Relaxed structures from a DFT study of these cases:
- an O vacancy with added S near the interface of amorphous SiO2 on amorphous InGaZnO4 (model 2)
- an O vacancy near the interface of amorphous SiO2 on amorphous InGaZnO4 (model 2)

They can include metastable forms and reference structures, such as a clean host or a free molecule. Learned potentials proposed many of the starting structures, and made any amorphous part.

A periodic cell (Ga20In20O149SSi35Zn20, charge +2), relaxed in r2SCAN:
245
Lattice="11 0 0 0 11 0 0 0 26.7144" pbc="T T T"
O 4.783 3.175 0.02
In 0.019 9.032 0.015
In 8.48 5.867 0.119
O 3.527 9.042 0.11
Zn 9.069 1.173 0.232
O 7.053 1.51 0.232
Zn 10.787 3.525 0.58
O 7.258 4.025 0.605
O 6.704 6.934 0.728
Zn 5.921 0.194 0.917
O 6.806 9.502 0.895
O 9.774 10.541 0.975
Ga 2.569 10.502 1.064
Zn 2.695 7.556 1.211
O 9.746 7.786 1.235
O 4.259 0.037 1.742
Zn 2.407 2.534 1.695
O 3.977 6.237 1.709
O 9.635 2.437 1.832
O 1.473 9.162 1.8
O 1.094 4.084 1.979
O 1.662 0.833 2.134
O 9.146 5.347 2.104
In 8.511 9.224 2.216
Zn 10.755 6.586 2.322
Zn 10.619 0.697 2.411
In 7.945 3.454 2.571
In 5.752 6.659 2.575
O 1.509 6.834 2.969
O 3.494 3.282 3.052
In 2.845 5.229 3.163
O 6.66 2.014 3.351
O 7.497 7.647 3.436
Ga 4.607 10.237 3.391
O 8.983 10.786 3.519
O 6.797 5.088 3.644
Ga 1.681 8.596 3.613
In 0.072 3.563 3.697
O 3.582 8.738 3.714
O 6.397 10.172 3.748
Ga 8.541 6.014 3.817
Zn 4.876 2.379 3.978
Zn 1.984 0.828 4.198
O 0.225 1.623 4.25
O 3.916 0.604 4.43
Ga 7.416 0.65 4.367
O 9.203 4.103 4.382
O 10.081 6.819 4.424
O 4.46 6.237 4.463
O 0.976 10.001 4.616
Zn 10.152 0.093 5.102
O 1.558 4.639 5.054
Zn 6.924 8.678 5.089
Ga 5.796 5.154 5.31
Ga 3.752 7.69 5.477
O 8.681 1.339 5.588
O 4.66 3.623 5.602
O 1.838 7.769 5.577
Ga 2.824 3.609 6.041
In 0.308 6.321 6.029
O 5.065 8.979 5.975
O 8.329 9.565 6.108
O 6.224 0.947 6.175
O 2.447 1.791 6.225
O 6.704 6.773 6.16
In 9.055 3.248 6.331
In 4.358 0.028 6.414
O 7.111 4.274 6.401
Ga 1.143 9.475 6.453
O 0.025 10.965 6.911
Zn 6.147 2.705 7.088
O 9.59 5.353 7.065
Zn 7.912 0.418 7.213
O 3.992 6.694 7.151
O 2.739 9.884 7.25
Ga 0.948 1.494 7.303
O 10.906 3 7.318
Ga 7.784 5.826 7.329
Zn 5.611 7.751 7.501
O 10.948 8.358 7.526
Ga 9.157 8.886 7.543
O 2.805 4.084 7.822
O 8.088 2.297 8.064
O 1.063 6.138 8.234
Zn 10.948 4.538 8.446
Ga 2.926 5.87 8.357
O 4.482 0.586 8.481
O 8.364 7.461 8.453
Zn 3.439 2.448 8.733
O 8.501 10.205 8.746
O 5.428 3.096 8.828
O 1.728 1.485 8.987
O 7.045 5.452 9.075
O 5.504 8.757 9.061
In 3.601 9.689 9.12
Ga 0.675 7.852 9.29
O 2.595 7.773 9.631
Ga 8.623 2.718 9.745
O 9.475 4.471 9.95
Ga 5.615 4.596 9.865
Ga 8.655 6.211 9.875
Zn 9.969 10.67 9.969
O 3.834 5.461 10.059
In 7.245 9.033 10.115
O 0.581 9.611 10.104
In 5.448 1.228 10.194
O 10.025 1.607 10.219
Ga 0.76 2.159 10.363
O 10.456 7.015 10.498
O 1.169 3.98 10.58
O 3.941 2.673 10.796
O 7.336 2.027 10.902
O 3.62 10.659 10.978
Ga 3.408 7.154 11.238
O 7.844 7.202 11.235
Ga 2.892 4.197 11.261
Zn 10.931 5.236 11.313
O 6.235 10.522 11.284
O 8.871 9.848 11.482
O 5.888 4.659 11.709
In 1.677 10.352 11.733
O 5.115 7.652 11.814
O 1.273 1.389 11.899
O 2.353 5.933 12.288
In 7.753 0.556 12.352
In 9.43 8.057 12.446
O 2.694 8.576 12.407
Zn 5.109 3.076 12.484
In 4.664 9.595 12.5
In 6.526 6.357 12.742
O 3.22 3.569 13.017
O 10.094 5.887 12.952
O 5.988 1.653 13.313
S 8.866 4.775 13.347
Zn 1.481 7.408 13.397
O 0.12 8.823 13.519
In 1.703 2.059 13.812
O 7.919 7.585 13.94
O 1.762 10.89 13.879
O 10.804 2.699 14.236
O 8.193 10.944 14.19
O 5.046 6.161 14.349
O 5.224 10.336 14.279
In 3.116 5.156 14.352
Si 5.388 0.882 14.63
Si 0.711 9.931 14.643
O 3.893 1.55 14.959
Si 9.76 3.593 15.013
O 1.935 6.672 15.171
O 10.568 10.83 15.271
O 2.316 3.526 15.418
Si 8.991 10.584 15.519
O 8.408 2.869 15.562
Si 8.014 7.689 15.579
Si 5.053 7.073 15.735
O 3.937 8.235 15.668
O 1.438 9.121 15.813
O 6.259 1.273 15.927
O 8.783 9.039 15.951
Si 3.412 2.576 16.145
O 10.418 4.565 16.133
O 6.478 7.67 16.09
Si 2.418 7.91 16.169
O 8.759 6.482 16.332
Si 7.647 1.802 16.562
O 4.687 3.459 16.574
O 8.595 0.521 16.77
O 4.433 6.022 16.804
O 2.627 1.761 17.249
Si 9.703 5.533 17.242
Si 4.883 4.693 17.605
O 2.372 7.695 17.738
O 7.371 2.463 17.998
O 6.409 4.889 18.013
O 10.681 6.397 18.191
O 8.921 4.579 18.276
O 0.51 0.735 18.373
Si 1.814 1.693 18.635
Si 7.526 3.916 18.685
O 3.93 4.418 18.852
O 1.331 3.136 19.181
Si 2.587 7.87 19.335
O 9.827 9.691 19.335
Si 10.762 0.001 19.615
O 2.866 1.006 19.652
O 3.086 9.347 19.73
Si 10.887 6.555 19.816
O 3.703 6.833 19.828
O 1.197 7.469 20.037
Si 3.823 5.285 20.234
O 7.322 3.821 20.264
O 9.835 1.09 20.394
O 0.06 5.071 20.464
O 9.688 7.379 20.539
Si 2.571 10.669 20.518
Si 1.188 3.909 20.61
O 0.969 10.555 20.619
Si 9.256 8.934 20.697
O 2.563 4.669 21.011
O 5.176 5.19 21.048
O 7.663 9 21.032
Si 6.473 4.383 21.525
O 0.928 2.766 21.726
O 7.719 0.508 21.935
Si 9.338 0.559 21.852
O 9.804 9.955 21.895
O 3.222 10.882 21.958
O 5.927 3.099 22.335
O 5.574 9.88 22.3
Si 7.17 9.989 22.251
O 7.336 5.424 22.361
O 10.002 1.493 22.987
Si 4.373 10.654 23.049
Si 0.443 2.227 23.168
O 9.652 5.003 23.408
O 8.816 7.411 23.38
Si 8.29 5.88 23.57
O 4.981 1.02 23.667
Si 5.371 2.579 23.733
O 7.774 9.715 23.74
O 1.378 1.193 24.019
O 4.002 3.339 24.231
O 0.498 3.466 24.191
O 0.988 5.985 24.279
O 3.747 9.808 24.264
Si 8.855 8.684 24.38
Si 10.816 4.883 24.49
O 6.523 2.884 24.84
O 3.282 7.261 24.842
O 10.293 9.211 24.817
O 7.617 5.649 24.991
Si 3.996 8.635 25.333
Si 2.083 6.333 25.412
O 5.598 8.401 25.418
Si 1.22 1.25 25.642
Si 3.493 3.499 25.751
O 8.173 8.201 25.804
O 2.748 4.913 25.966
O 10.281 4.91 26.045
O 10.815 1.837 26.198
O 2.418 2.315 26.261
O 1.528 10.785 26.25
Si 6.409 2.964 26.451
Si 6.735 8.276 26.528
O 1.321 7.136 26.598

A periodic cell (Ga20In20O149SSi35Zn20, charge +3, net moment 1 μB), relaxed in r2SCAN:
245
Lattice="11 0 0 0 11 0 0 0 26.7144" pbc="T T T"
In 0.044 9.038 0.084
Zn 9.021 1.197 0.219
O 6.991 1.435 0.181
O 3.565 9.04 0.215
O 7.24 3.927 0.527
Zn 10.728 3.541 0.585
O 6.678 6.869 0.735
Zn 5.88 0.124 0.921
O 6.832 9.464 0.892
O 9.764 10.602 1.05
Ga 2.575 10.518 1.121
Zn 2.682 7.564 1.27
O 9.789 7.906 1.361
Zn 2.348 2.55 1.679
O 3.943 6.195 1.686
O 4.246 0.071 1.818
O 9.568 2.424 1.806
O 1.469 9.193 1.846
O 1.028 4.086 1.995
O 9.075 5.362 2.031
O 1.62 0.849 2.191
Zn 10.726 6.546 2.297
In 8.463 9.212 2.289
Zn 10.566 0.728 2.477
In 7.893 3.445 2.55
In 5.707 6.633 2.572
O 1.497 6.841 2.938
O 3.428 3.252 3.062
In 2.811 5.216 3.163
O 6.615 2.024 3.388
O 7.452 7.627 3.434
Ga 4.603 10.237 3.465
O 9.01 10.838 3.502
O 6.761 5.062 3.615
Ga 1.653 8.591 3.651
O 3.574 8.725 3.695
O 6.423 10.183 3.747
In 0.058 3.581 3.75
Ga 8.506 5.994 3.773
Zn 4.809 2.351 3.991
O 0.128 1.591 4.21
Zn 1.946 0.836 4.286
O 9.15 4.068 4.347
Ga 7.345 0.684 4.432
O 4.427 6.207 4.419
O 10.079 6.74 4.375
O 3.899 0.575 4.524
O 0.929 10.012 4.65
O 1.533 4.636 5.051
Zn 6.908 8.64 5.102
Zn 10.063 10.968 5.197
Ga 5.751 5.127 5.291
Ga 3.748 7.673 5.444
O 1.837 7.775 5.536
O 8.65 1.299 5.637
O 4.614 3.593 5.608
O 5.059 8.981 5.948
O 8.451 9.513 5.939
In 0.274 6.341 6.044
Ga 2.782 3.597 6.051
O 6.644 6.744 6.107
O 6.195 0.929 6.233
O 2.312 1.797 6.169
In 8.997 3.262 6.324
O 7.053 4.239 6.377
In 4.357 -0.001 6.54
Ga 1.143 9.475 6.478
O 9.547 5.354 7.04
O 0.008 10.963 6.968
O 3.986 6.649 7.066
Zn 6.086 2.706 7.164
Zn 7.863 0.427 7.288
Ga 0.877 1.535 7.335
O 10.828 3.025 7.32
Ga 7.733 5.819 7.293
O 2.733 9.871 7.29
O 10.925 8.297 7.412
Zn 5.56 7.735 7.496
Ga 9.114 8.808 7.466
O 2.812 4.032 7.835
O 7.955 2.304 8.062
O 1.101 6.082 8.154
Ga 2.97 5.85 8.341
O 8.235 7.438 8.337
Zn 10.886 4.565 8.513
O 8.474 10.151 8.639
O 4.419 0.628 8.665
Zn 3.423 2.454 8.831
O 5.344 3.087 8.906
O 1.662 1.587 9.009
O 7.094 5.341 9.026
O 5.457 8.807 9.009
Ga 0.719 7.779 9.206
In 3.531 9.701 9.22
O 2.632 7.733 9.63
Ga 8.58 2.711 9.721
Zn 10.09 10.561 9.726
Ga 5.6 4.662 9.847
Ga 8.752 6.15 9.789
O 9.466 4.368 9.91
O 3.971 5.567 9.914
O 0.755 9.594 9.897
O 9.929 1.499 10.123
In 7.203 8.932 10.098
O 10.369 7.072 10.212
Ga 0.66 2.09 10.452
In 5.173 1.157 10.71
O 3.691 2.659 10.782
O 7.332 2.023 10.983
O 1.037 3.804 11.078
O 7.899 7.144 11.1
Ga 3.612 7.087 11.18
O 9.031 9.681 11.239
O 3.63 10.602 11.157
O 6.312 10.451 11.379
Ga 2.841 4.042 11.602
O 5.852 4.68 11.684
O 5.271 7.748 11.799
In 1.63 10.062 11.77
O 0.904 1.011 11.89
In 8.085 0.34 12.083
In 9.712 7.909 12.207
O 2.938 5.757 12.334
Zn 10.734 4.595 12.368
O 2.807 8.389 12.438
Zn 6.687 3.165 12.561
In 6.661 6.403 12.656
In 4.69 9.561 12.741
O 10.901 6.385 12.924
O 5.576 1.768 13.098
S 8.42 4.422 13.076
O 0.337 9.117 13.319
O 2.97 3.399 13.383
Zn 1.522 7.194 13.373
In 1.62 1.866 13.604
O 8.134 7.559 13.7
O 0.021 3.299 13.929
O 2.161 10.872 13.919
O 8.593 0.015 13.958
In 3.558 5.13 14.312
O 5.406 6.152 14.43
O 5.388 10.532 14.379
Si 5.447 1.122 14.603
Si 0.996 9.955 14.589
O 2.296 6.56 15.148
O 10.884 10.925 15.246
O 4.011 1.634 15.302
Si 8.36 7.64 15.306
Si 9.3 10.49 15.286
O 6.697 1.723 15.512
Si 10.81 3.189 15.536
O 9.321 8.897 15.55
O 4.242 8.217 15.639
O 1.652 8.996 15.694
O 9.396 2.421 15.789
O 1.427 2.508 15.768
Si 5.447 7.136 15.767
O 6.874 7.821 15.95
O 9.063 6.347 15.953
Si 2.704 7.849 16.085
Si 3.03 2.478 16.253
O 3.702 4.02 16.263
Si 8.068 1.647 16.426
O 10.767 4.483 16.487
O 8.55 0.121 16.563
O 5.059 6.158 16.986
Si 9.654 5.474 17.18
Si 4.617 4.71 17.508
O 2.982 1.928 17.728
O 2.653 7.627 17.663
O 5.91 3.841 17.804
O 7.818 2.181 17.924
O 8.419 4.699 17.864
O 10.373 6.369 18.298
O 0.614 0.857 18.521
Si 7.378 3.629 18.477
O 3.64 4.801 18.752
Si 1.904 1.801 18.928
Si 2.604 7.97 19.248
O 1.35 3.256 19.339
O 9.78 9.815 19.387
O 2.996 9.505 19.545
Si 10.764 0.084 19.691
Si 10.835 6.651 19.831
O 1.136 7.593 19.776
O 2.811 1.119 20.073
O 7.298 3.726 20.079
O 3.649 7.059 20.059
Si 3.805 5.472 20.233
O 9.854 1.176 20.493
O 0.129 5.229 20.57
O 9.726 7.502 20.646
Si 2.507 10.623 20.617
Si 1.242 4.063 20.746
O 0.909 10.516 20.698
O 5.285 5.254 20.759
Si 9.252 9.04 20.756
O 2.656 4.773 21.122
O 7.661 9.078 21.1
Si 6.513 4.401 21.338
Si 9.335 0.64 21.944
O 0.941 2.921 21.852
O 9.784 10.036 21.984
O 7.716 0.567 22.075
O 7.46 5.41 22.142
O 3.127 10.489 22.071
O 5.871 3.251 22.269
O 5.596 9.885 22.425
Si 7.186 10.03 22.351
O 10.002 1.585 23.07
Si 4.344 10.636 23.095
Si 0.448 2.304 23.25
O 4.807 1.139 23.425
O 9.673 4.978 23.398
O 8.834 7.386 23.39
Si 8.292 5.843 23.455
Si 5.29 2.652 23.627
O 7.784 9.691 23.835
O 1.378 1.225 24.057
O 3.956 3.418 24.211
O 0.526 3.507 24.32
O 0.953 6.049 24.312
Si 8.857 8.629 24.424
Si 10.806 4.923 24.517
O 3.853 9.964 24.476
O 6.447 2.796 24.768
O 7.521 5.564 24.825
O 3.231 7.362 24.861
O 10.271 9.198 24.908
Si 2.066 6.39 25.432
Si 4.012 8.674 25.415
O 5.598 8.346 25.458
Si 1.212 1.266 25.677
Si 3.462 3.542 25.738
O 8.184 8.055 25.83
O 2.738 4.968 25.97
O 10.224 4.95 26.058
O 10.794 1.829 26.232
O 2.388 2.36 26.288
O 1.537 10.806 26.304
Si 6.352 2.882 26.378
O 1.307 7.166 26.641
Si 6.745 8.219 26.55
O 4.754 3.172 26.703
In 8.335 5.731 26.71

A periodic cell (Ga20In20O149SSi35Zn20, charge +3, net moment 1 μB), relaxed in r2SCAN:
245
Lattice="11 0 0 0 11 0 0 0 26.7144" pbc="T T T"
O 4.732 3.195 0.003
In 8.361 5.755 0.044
In 0.022 9.046 0.084
Zn 9.004 1.206 0.214
O 6.975 1.463 0.198
O 3.542 9.055 0.186
Zn 10.727 3.536 0.58
O 7.221 3.957 0.55
O 6.707 6.901 0.754
Zn 5.857 0.146 0.912
O 6.799 9.484 0.899
Ga 2.556 10.525 1.104
O 9.739 10.611 1.063
Zn 2.665 7.57 1.243
O 9.754 7.902 1.356
Zn 2.331 2.555 1.684
O 3.933 6.215 1.684
O 4.223 0.077 1.807
O 9.552 2.434 1.805
O 1.447 9.199 1.829
O 1.014 4.087 1.996
O 9.076 5.363 2.069
O 1.609 0.853 2.193
Zn 10.697 6.567 2.328
In 8.433 9.223 2.29
Zn 10.552 0.747 2.472
In 7.877 3.448 2.567
In 5.697 6.641 2.571
O 1.473 6.849 2.93
O 3.411 3.269 3.061
In 2.795 5.234 3.16
O 6.592 2.037 3.403
O 7.438 7.64 3.453
Ga 4.576 10.249 3.451
O 8.983 10.851 3.521
O 6.743 5.071 3.625
Ga 1.618 8.599 3.638
O 3.534 8.748 3.702
O 6.395 10.196 3.749
In 0.033 3.605 3.751
Ga 8.481 5.997 3.807
Zn 4.787 2.375 4.001
O 0.105 1.608 4.199
Zn 1.916 0.853 4.299
O 9.128 4.064 4.378
O 4.408 6.222 4.415
O 10.048 6.743 4.415
O 3.871 0.594 4.509
Ga 7.302 0.698 4.462
O 0.88 10.016 4.63
O 1.499 4.65 5.054
Zn 6.886 8.654 5.112
Zn 10.04 10.98 5.18
Ga 5.725 5.133 5.3
Ga 3.707 7.689 5.437
O 1.787 7.78 5.531
O 4.578 3.608 5.618
O 8.643 1.299 5.655
O 5.037 8.986 5.939
O 8.395 9.544 5.992
Ga 2.741 3.617 6.064
In 0.235 6.33 6.088
O 6.625 6.733 6.117
O 6.187 0.947 6.215
O 2.266 1.815 6.177
In 8.996 3.26 6.366
O 7.035 4.234 6.382
In 4.336 -0.001 6.501
Ga 1.097 9.462 6.463
O 10.968 10.962 6.921
O 3.935 6.676 7.049
O 9.529 5.317 7.103
Zn 6.069 2.719 7.182
Zn 7.845 0.423 7.303
Ga 7.718 5.808 7.308
O 2.69 9.879 7.26
Ga 0.847 1.507 7.37
O 10.818 3.014 7.384
O 10.871 8.303 7.421
Zn 5.536 7.721 7.482
Ga 9.062 8.83 7.519
O 2.774 4.082 7.837
O 7.946 2.301 8.101
O 1.035 6.085 8.189
Ga 2.925 5.903 8.348
O 8.209 7.418 8.34
O 4.401 0.634 8.556
Zn 10.898 4.524 8.608
O 8.371 10.141 8.698
Zn 3.341 2.497 8.811
O 5.355 3.091 8.946
O 1.666 1.48 9.023
O 7.12 5.289 9.049
O 5.409 8.794 8.986
Ga 0.624 7.798 9.215
In 3.512 9.703 9.174
O 2.53 7.755 9.594
Ga 8.563 2.695 9.779
Ga 8.67 6.179 9.821
Ga 5.591 4.678 9.893
O 4.022 5.673 9.866
O 0.473 9.573 9.955
Zn 9.831 10.611 9.957
O 9.959 1.538 10.065
O 9.452 4.382 10.096
In 7.06 9.004 10.175
O 10.291 7.08 10.27
In 5.272 1.299 10.39
Ga 0.689 1.995 10.479
O 3.704 2.659 10.766
O 1.026 3.787 10.902
O 7.306 2.084 11.041
O 7.806 7.185 11.123
O 3.441 10.586 11.054
Ga 3.54 7.073 11.159
O 6.059 10.58 11.286
O 8.726 9.789 11.429
Ga 2.754 3.935 11.64
O 5.887 4.759 11.727
In 1.502 10.048 11.697
O 5.153 7.871 11.797
O 0.882 1.029 12.001
Zn 10.52 4.517 11.972
In 9.593 8 12.217
O 2.881 5.685 12.31
O 2.625 8.282 12.369
In 7.571 0.301 12.497
Zn 6.859 3.334 12.553
In 6.536 6.56 12.688
In 4.37 9.655 12.733
O 10.755 6.271 12.779
Zn 1.45 6.991 13.321
O 0.248 9.024 13.278
O 2.905 3.275 13.355
S 8.478 4.761 13.405
O 6.22 1.842 13.503
O 8.069 7.737 13.731
In 1.396 1.798 13.847
O 10.771 3.22 13.784
O 2.296 10.626 13.804
O 8.777 0.345 14.054
O 5.63 10.482 14.129
In 3.529 4.98 14.317
O 5.317 6.195 14.409
Si 1.061 9.818 14.488
Si 5.654 0.977 14.779
Si 9.744 3.743 14.906
O 2.231 6.423 15.115
O 0.101 10.974 15.093
O 4.191 1.454 15.278
Si 8.209 7.926 15.345
Si 9.489 10.725 15.323
O 8.652 2.784 15.581
O 4.076 8.205 15.597
O 9.208 9.157 15.576
O 1.772 2.48 15.7
Si 5.349 7.205 15.728
O 1.481 8.821 15.661
O 6.67 8.091 15.847
O 6.627 1.168 16.058
O 10.338 4.696 16.066
Si 2.58 7.723 16.065
Si 3.26 2.375 16.218
O 4.008 3.921 16.192
O 8.803 6.694 16.172
Si 8.051 1.68 16.627
O 9.099 0.467 16.694
O 5.124 6.195 16.962
Si 9.557 5.655 17.147
Si 4.747 4.714 17.473
O 2.577 7.545 17.644
O 3.205 1.917 17.742
O 6.048 3.908 17.884
O 8.474 4.848 18.015
O 7.968 2.267 18.115
O 10.547 6.376 18.185
O 0.757 0.798 18.45
Si 7.489 3.723 18.608
O 3.697 4.792 18.663
Si 2.033 1.773 18.85
Si 2.621 7.944 19.222
O 1.423 3.205 19.277
O 9.856 9.794 19.315
O 3.032 9.48 19.488
Si 10.858 0.063 19.605
Si 10.885 6.623 19.767
O 1.183 7.57 19.828
O 3.708 7.045 19.984
O 2.883 1.096 20.051
O 7.403 3.793 20.206
Si 3.834 5.455 20.151
O 9.942 1.157 20.4
O 0.14 5.18 20.479
O 9.732 7.467 20.54
Si 2.56 10.601 20.573
Si 1.276 4.03 20.665
O 5.3 5.234 20.712
Si 9.3 9.023 20.676
O 0.963 10.491 20.655
O 2.673 4.775 21.034
O 7.706 9.071 21.029
Si 6.514 4.45 21.393
Si 9.396 0.627 21.842
O 0.991 2.925 21.814
O 9.825 10.017 21.909
O 7.774 0.57 21.959
O 3.169 10.458 22.036
O 7.371 5.515 22.224
O 5.866 3.289 22.303
Si 7.234 10.045 22.267
O 5.644 9.911 22.36
O 10.041 1.567 22.985
Si 4.386 10.632 23.054
Si 0.471 2.304 23.198
O 4.832 1.139 23.41
O 9.621 4.985 23.407
O 8.866 7.42 23.41
Si 8.276 5.9 23.494
Si 5.282 2.657 23.64
O 7.811 9.735 23.769
O 1.389 1.241 24.045
O 3.934 3.402 24.22
O 0.494 3.504 24.278
O 0.923 6.047 24.3
Si 8.863 8.689 24.413
O 3.898 9.957 24.437
Si 10.779 4.916 24.503
O 6.432 2.825 24.79
O 3.203 7.373 24.841
O 7.527 5.64 24.884
O 10.272 9.263 24.908
Si 2.039 6.399 25.412
Si 4.003 8.675 25.392
O 5.582 8.317 25.465
Si 1.196 1.279 25.66
Si 3.442 3.554 25.743
O 8.177 8.144 25.821
O 2.719 4.982 25.958
O 10.217 4.939 26.055
O 10.773 1.833 26.218
O 2.361 2.378 26.293
O 1.52 10.823 26.294
Si 6.334 2.913 26.398
Si 6.74 8.24 26.548
O 1.283 7.177 26.623

A periodic cell (Ga20In20O149SSi35Zn20, charge +3, net moment 1 μB), relaxed in r2SCAN:
245
Lattice="11 0 0 0 11 0 0 0 26.7144" pbc="T T T"
O 4.727 3.189 0.042
In 8.411 5.825 0.1
In 0.025 9.031 0.061
O 3.518 9.065 0.129
Zn 9.014 1.213 0.225
O 6.995 1.51 0.223
Zn 10.743 3.534 0.585
O 7.207 4.016 0.608
O 6.688 6.941 0.75
Zn 5.862 0.192 0.906
O 6.772 9.512 0.902
O 9.743 10.593 1.041
Ga 2.549 10.511 1.085
Zn 2.684 7.566 1.219
O 9.734 7.851 1.296
Zn 2.337 2.53 1.706
O 3.938 6.21 1.695
O 4.221 0.065 1.786
O 9.577 2.435 1.83
O 1.46 9.174 1.821
O 1.033 4.075 2.002
O 9.101 5.36 2.099
O 1.602 0.829 2.181
In 8.433 9.207 2.248
Zn 10.709 6.591 2.344
Zn 10.555 0.71 2.473
In 7.892 3.452 2.576
In 5.704 6.637 2.574
O 1.476 6.837 2.959
O 3.404 3.251 3.096
In 2.788 5.22 3.147
O 6.606 2.023 3.382
O 7.448 7.637 3.441
Ga 4.591 10.233 3.422
O 8.994 10.812 3.497
O 6.754 5.073 3.643
Ga 1.667 8.588 3.63
In 0.025 3.568 3.734
O 3.579 8.719 3.698
Ga 8.493 6.003 3.822
O 6.4 10.185 3.762
Zn 4.807 2.353 3.989
O 0.117 1.58 4.204
Zn 1.93 0.821 4.275
Ga 7.328 0.686 4.437
O 9.14 4.079 4.389
O 4.408 6.196 4.442
O 10.046 6.783 4.426
O 3.885 0.57 4.491
O 0.934 9.992 4.63
O 1.502 4.631 5.046
Zn 6.906 8.652 5.104
Zn 10.046 10.975 5.176
Ga 5.739 5.128 5.307
Ga 3.738 7.657 5.466
O 8.641 1.316 5.626
O 4.616 3.577 5.622
O 1.834 7.766 5.559
Ga 2.763 3.589 6.015
O 5.05 8.958 5.961
O 8.399 9.558 6.001
In 0.27 6.327 6.051
O 6.654 6.758 6.109
O 6.187 0.939 6.212
O 2.292 1.79 6.165
In 8.984 3.258 6.359
O 7.034 4.255 6.42
Ga 1.127 9.457 6.461
In 4.357 10.962 6.473
O 10.977 10.938 6.922
O 9.534 5.345 7.081
O 3.997 6.651 7.118
Zn 6.06 2.708 7.152
Zn 7.858 0.434 7.277
Ga 0.842 1.5 7.325
O 10.823 3.017 7.341
Ga 7.734 5.841 7.299
O 2.71 9.876 7.283
O 10.904 8.302 7.442
Zn 5.58 7.734 7.513
Ga 9.114 8.868 7.511
O 2.835 4.026 7.797
O 7.947 2.305 8.101
O 1.089 6.087 8.151
Ga 2.946 5.818 8.336
O 8.241 7.474 8.363
O 4.451 0.62 8.54
Zn 10.884 4.555 8.523
Zn 3.365 2.371 8.677
O 8.429 10.181 8.7
O 1.655 1.472 8.979
O 5.437 3.069 8.989
O 7.009 5.45 9.04
O 5.444 8.823 9.014
Ga 0.651 7.787 9.218
In 3.524 9.71 9.188
O 2.57 7.747 9.642
Ga 8.581 2.699 9.768
Ga 8.627 6.217 9.813
Ga 5.614 4.66 9.926
Zn 9.915 10.639 9.933
O 9.399 4.424 9.985
O 3.883 5.468 9.999
O 0.507 9.537 10.004
O 9.992 1.573 10.068
In 7.145 9.026 10.141
O 10.373 6.899 10.242
In 5.36 1.233 10.371
Ga 0.707 2.157 10.379
O 3.864 2.723 10.62
O 1.117 3.988 10.639
O 7.356 2.049 11.053
O 3.483 10.664 11.05
Ga 3.436 7.183 11.248
O 7.858 7.223 11.189
Ga 2.892 4.223 11.299
O 6.136 10.542 11.336
O 8.785 9.803 11.422
Zn 10.841 5.251 11.463
O 6.006 4.729 11.742
In 1.495 10.209 11.747
O 5.125 7.823 11.771
O 1.046 1.239 11.879
O 2.763 5.823 12.336
In 9.591 8.067 12.377
In 7.701 0.332 12.502
O 2.634 8.487 12.462
Zn 6.949 3.302 12.625
In 6.492 6.537 12.689
In 4.466 9.663 12.653
O 3.139 3.317 12.901
O 10.861 6.516 12.875
O 0.092 9.387 13.221
S 8.948 4.259 13.309
O 6.286 1.743 13.494
Zn 1.496 7.191 13.484
In 1.677 1.999 13.698
O 8.142 7.259 13.862
O 2.019 10.936 13.975
O 10.706 2.495 14.243
O 5.462 10.427 14.213
In 3.403 4.901 14.272
O 8.488 10.84 14.251
O 5.238 6.13 14.391
Si 0.846 9.988 14.561
Si 5.559 0.946 14.735
O 4.068 1.545 15.045
Si 9.758 3.38 15.159
O 2.269 6.383 15.196
O 2.201 3.341 15.277
O 1.459 8.732 15.362
Si 8.186 7.549 15.488
O 10.826 10.774 15.511
O 4.059 8.239 15.556
Si 9.244 10.396 15.575
Si 5.257 7.16 15.699
O 6.65 7.922 15.841
O 9.175 8.778 15.762
O 8.549 2.607 15.87
Si 2.564 7.765 16.025
O 6.351 1.182 16.124
Si 3.389 2.59 16.077
O 10.407 4.476 16.146
O 4.478 3.813 16.25
O 8.623 6.289 16.391
Si 7.784 1.495 16.799
O 8.648 0.142 16.876
O 4.922 6.259 16.985
Si 9.658 5.402 17.284
O 2.797 1.887 17.355
Si 4.965 4.742 17.515
O 2.446 7.777 17.607
O 6.443 4.369 17.93
O 10.608 6.339 18.186
O 7.628 2.092 18.282
O 8.949 4.404 18.322
O 0.587 0.801 18.374
Si 1.884 1.766 18.676
O 3.912 4.527 18.696
Si 7.613 3.634 18.769
O 1.353 3.195 19.206
Si 2.613 7.935 19.215
O 9.854 9.748 19.325
Si 10.806 0.051 19.595
O 3.099 9.415 19.624
O 2.895 1.074 19.728
Si 10.904 6.595 19.784
O 3.704 6.904 19.768
O 1.2 7.546 19.874
Si 3.869 5.347 20.112
O 7.396 3.734 20.347
O 9.884 1.137 20.388
O 0.143 5.154 20.505
O 9.732 7.432 20.538
Si 2.591 10.682 20.499
Si 1.258 3.979 20.629
O 0.991 10.569 20.602
Si 9.295 8.986 20.687
O 5.285 5.245 20.82
O 2.672 4.702 20.966
O 7.701 9.041 21.035
Si 6.481 4.423 21.491
Si 9.375 0.604 21.841
O 0.999 2.855 21.77
O 7.755 0.548 21.945
O 9.835 10 21.898
O 3.217 10.804 21.96
Si 7.202 10.029 22.25
O 5.811 3.231 22.344
O 7.317 5.486 22.337
O 5.607 9.914 22.314
O 10.035 1.545 22.973
Si 4.383 10.666 23.042
Si 0.47 2.277 23.177
O 9.61 4.993 23.425
O 8.848 7.424 23.423
O 4.941 1.072 23.614
Si 8.266 5.903 23.562
Si 5.296 2.633 23.721
O 7.784 9.737 23.75
O 1.381 1.225 24.045
O 0.492 3.493 24.235
O 3.92 3.354 24.258
O 0.933 6.024 24.299
O 3.779 9.852 24.296
Si 8.842 8.705 24.408
Si 10.78 4.9 24.503
O 6.452 2.912 24.838
O 3.235 7.298 24.854
O 10.261 9.274 24.888
O 7.559 5.673 24.97
Si 3.98 8.656 25.343
Si 2.041 6.363 25.421
O 5.575 8.381 25.434
Si 1.181 1.266 25.658
Si 3.432 3.523 25.778
O 8.158 8.21 25.828
O 2.695 4.944 25.989
O 10.237 4.925 26.061
O 10.765 1.839 26.209
O 2.358 2.342 26.311
O 1.492 10.806 26.286
Si 6.344 2.966 26.445
Si 6.714 8.276 26.538
O 1.288 7.165 26.618
